Relaxed structures from a DFT study of the Σ27 (552)[1-10] symmetric tilt grain boundary in bcc Fe

They can include metastable forms and reference structures, such as a clean host or a free molecule. Learned potentials proposed many of the starting structures, and made any amorphous part.

The cleaved cell (Fe130, net moment 353.6 μB), relaxed in r2SCAN:
130
Lattice="8.1077 0 0 0 7.4474 0 0 0 38.8044" pbc="T T F"
Fe 5.069 4.028 6.772
Fe 2.957 5.338 7.064
Fe 7.18 5.342 7.059
Fe 5.068 6.673 7.349
Fe 1.016 6.881 7.4
Fe 3.079 0.684 7.746
Fe 7.06 0.686 7.741
Fe 1.017 2.083 8.05
Fe 5.069 2.011 8.189
Fe 3.078 3.395 8.525
Fe 7.061 3.397 8.517
Fe 1.016 4.778 8.791
Fe 5.07 4.82 8.949
Fe 3.027 6.195 9.301
Fe 7.113 6.197 9.294
Fe 5.069 0.12 9.698
Fe 1.017 0.154 9.678
Fe 3.042 1.508 10.084
Fe 7.099 1.51 10.074
Fe 1.017 2.895 10.425
Fe 5.07 2.885 10.485
Fe 7.105 4.271 10.847
Fe 3.036 4.27 10.858
Fe 1.018 5.65 11.222
Fe 5.069 5.653 11.255
Fe 3.039 7.027 11.635
Fe 7.102 7.029 11.62
Fe 1.018 0.969 12.015
Fe 5.07 0.959 12.027
Fe 3.041 2.338 12.418
Fe 7.1 2.344 12.4
Fe 1.02 3.708 12.786
Fe 5.067 3.713 12.785
Fe 3.039 5.094 13.191
Fe 7.102 5.095 13.17
Fe 1.02 6.476 13.566
Fe 5.071 6.484 13.563
Fe 7.107 0.424 13.941
Fe 3.036 0.418 13.977
Fe 1.021 1.813 14.419
Fe 5.069 1.803 14.371
Fe 7.097 3.16 14.723
Fe 3.045 3.159 14.757
Fe 1.027 4.518 15.134
Fe 5.061 4.529 15.073
Fe 7.109 5.953 15.498
Fe 3.041 5.957 15.552
Fe 1.014 7.282 15.888
Fe 5.082 7.318 15.859
Fe 3.035 1.194 16.331
Fe 7.115 1.182 16.26
Fe 5.069 2.596 16.82
Fe 1.014 2.714 17.034
Fe 7.043 4.033 16.967
Fe 3.099 4.055 17.038
Fe 5.124 5.458 17.304
Fe 0.962 5.379 17.456
Fe 7.094 6.627 18.075
Fe 1.082 0.499 18.193
Fe 5.017 0.462 18.233
Fe 3.062 6.382 18.325
Fe 7.03 2.023 18.469
Fe 3.132 2.124 18.567
Fe 2.035 4.177 19.236
Fe 4.63 4.218 19.201
Fe 7.539 4.219 19.291
Fe 0.947 2.127 19.913
Fe 5.153 2.026 20.021
Fe 1.006 6.368 20.123
Fe 2.985 0.494 20.283
Fe 7.172 0.468 20.268
Fe 5.088 6.636 20.417
Fe 3.107 5.386 21.017
Fe 7.058 5.475 21.188
Fe 3.061 2.725 21.432
Fe 0.975 4.066 21.442
Fe 5.139 4.049 21.527
Fe 7.112 2.613 21.672
Fe 1.037 1.207 22.151
Fe 5.066 1.202 22.234
Fe 3.061 7.297 22.588
Fe 7.093 7.336 22.645
Fe 1.03 5.975 22.92
Fe 5.07 5.971 22.993
Fe 3.045 4.535 23.34
Fe 7.119 4.548 23.427
Fe 1.024 3.177 23.716
Fe 5.085 3.18 23.772
Fe 3.05 1.829 24.055
Fe 7.109 1.828 24.128
Fe 1.031 0.435 24.503
Fe 5.075 0.448 24.555
Fe 3.053 6.498 24.901
Fe 7.105 6.506 24.951
Fe 1.028 5.117 25.273
Fe 5.079 5.121 25.325
Fe 3.053 3.732 25.673
Fe 7.107 3.74 25.734
Fe 1.026 2.361 26.046
Fe 5.078 2.371 26.103
Fe 3.051 0.982 26.445
Fe 7.103 0.994 26.484
Fe 1.023 7.041 26.838
Fe 5.077 7.061 26.886
Fe 3.053 5.676 27.227
Fe 7.102 5.676 27.286
Fe 1.023 4.295 27.592
Fe 5.083 4.308 27.659
Fe 3.056 2.915 27.995
Fe 7.098 2.926 28.067
Fe 1.025 1.53 28.351
Fe 5.068 1.545 28.45
Fe 3.046 0.153 28.793
Fe 7.103 0.181 28.813
Fe 1.012 6.198 29.172
Fe 5.085 6.251 29.22
Fe 3.069 4.857 29.551
Fe 7.08 4.833 29.724
Fe 1.053 3.453 29.871
Fe 5.034 3.442 30.008
Fe 3.025 2.06 30.359
Fe 7.131 2.14 30.425
Fe 1.038 0.669 30.637
Fe 5.045 0.754 30.816
Fe 7.122 6.934 31.137
Fe 3.026 6.722 31.163
Fe 0.948 5.277 31.422
Fe 5.164 5.428 31.446
Fe 3.078 4.074 31.806
Fe 1.102 2.618 32.033
